Relaxed surfaces of GeCoO4 (Cmmm)

Miller indices refer to the conventional cell with roughly a = 6.2 Å, b = 6.1 Å, c = 2.9 Å. A slab's termination, or an adsorbate's site, needn't be the most stable one. Unless it was free, the lattice is the bulk crystal's, which may come from another functional.

A (100) slab (4 Co, 4 Ge and 16 O atoms, net moment 4 μB), relaxed in r2SCAN:
24
Lattice="2.8481 0 0 0 6.1411 0 0 0 25.6336" pbc="T T F"
O 0 0 6.952
O 1.424 1.913 7.993
O 1.424 4.228 7.993
Co 1.424 0 8.073
Ge 0 3.071 8.356
O 0 0 9.296
O 0 3.071 10.127
Ge 0 0 11.194
O 1.424 1.199 11.251
Co 1.424 3.071 11.332
O 1.424 4.942 11.251
O 0 3.071 12.489
O 0 0 13.144
Co 1.424 0 14.302
O 1.424 1.872 14.382
Ge 0 3.071 14.439
O 1.424 4.269 14.382
O 0 0 15.507
O 0 3.071 16.338
Ge 0 0 17.278
O 1.424 1.158 17.641
Co 1.424 3.071 17.56
O 1.424 4.983 17.641
O 0 3.071 18.681

A (310) slab (6 Co, 6 Ge and 24 O atoms, net moment 8 μB), relaxed in r2SCAN with the first 16 atoms held:
36
Lattice="2.8481 0 0 0 9.716 0 0 0 26.2524" pbc="T T F"
O 1.424 3.099 10.916
O 0 8.397 11.161
Ge 0 1.965 11.296
O 0 5.249 11.431
O 1.424 0.831 11.676
Co 1.424 8.77 12.272
O 1.424 6.992 12.869
O 0 2.575 13.114
Ge 0 5.859 13.249
O 0 9.143 13.384
O 1.424 4.725 13.629
Co 1.424 2.947 14.225
O 1.424 1.17 14.821
O 0 6.468 15.066
Ge 0 0.036 15.202
O 0 3.32 15.337
O 1.424 4.865 6.79
O 0 0.576 7.244
Ge 0 3.967 7.459
O 1.424 2.676 7.624
Co 1.424 0.967 8.301
O 1.424 8.794 8.786
O 0 4.464 9.202
O 0 1.319 9.466
Ge 0 7.815 9.483
O 1.424 6.605 9.569
Co 1.424 4.851 10.327
O 1.424 8.623 15.553
Co 1.424 6.888 16.198
O 1.424 5.137 16.936
O 0 0.602 17.023
Ge 0 3.914 17.029
O 0 7.273 17.267
O 1.424 2.965 17.766
Co 1.424 0.948 18.195
O 0 1.035 19.262

A (010) slab (4 Co, 4 Ge and 16 O atoms, net moment 8 μB), relaxed in r2SCAN:
24
Lattice="2.8481 0 0 0 6.1793 0 0 0 25.6233" pbc="T T F"
O 1.424 0 6.917
Ge 0 0 8.001
O 0 1.943 8.036
O 0 4.236 8.036
Co 1.424 3.09 8.245
O 1.424 0 9.351
O 1.424 3.09 10.142
Co 1.424 0 11.181
O 0 1.175 11.223
O 0 5.004 11.223
Ge 0 3.09 11.34
O 1.424 3.09 12.541
O 1.424 0 13.083
Ge 0 0 14.283
O 0 1.915 14.4
Co 1.424 3.09 14.442
O 0 4.265 14.4
O 1.424 0 15.481
O 1.424 3.09 16.272
Co 1.424 0 17.378
O 0 1.147 17.587
Ge 0 3.09 17.622
O 0 5.033 17.587
O 1.424 3.09 18.706

A (110) slab (3 Co, 3 Ge and 12 O atoms, net moment 5 μB), relaxed in r2SCAN with the first 8 atoms held:
18
Lattice="2.8481 0 0 0 4.3559 0 0 0 26.5842" pbc="T T F"
O 1.424 3.54 10.863
O 0 1.387 11.366
Co 1.424 2.218 12.192
O 0 3.05 13.019
O 1.424 0.897 13.522
Ge 0 0.054 14.37
O 1.424 3.567 15.218
O 0 1.414 15.722
O 0 1.7 6.838
Co 1.424 2.237 7.809
O 0 3.217 8.525
O 1.424 0.925 9.199
Ge 0 0.043 10.016
Co 1.424 2.238 16.547
O 0 3.1 17.359
O 1.424 1.036 17.948
Ge 0 4.332 18.703
O 1.424 3.827 19.697
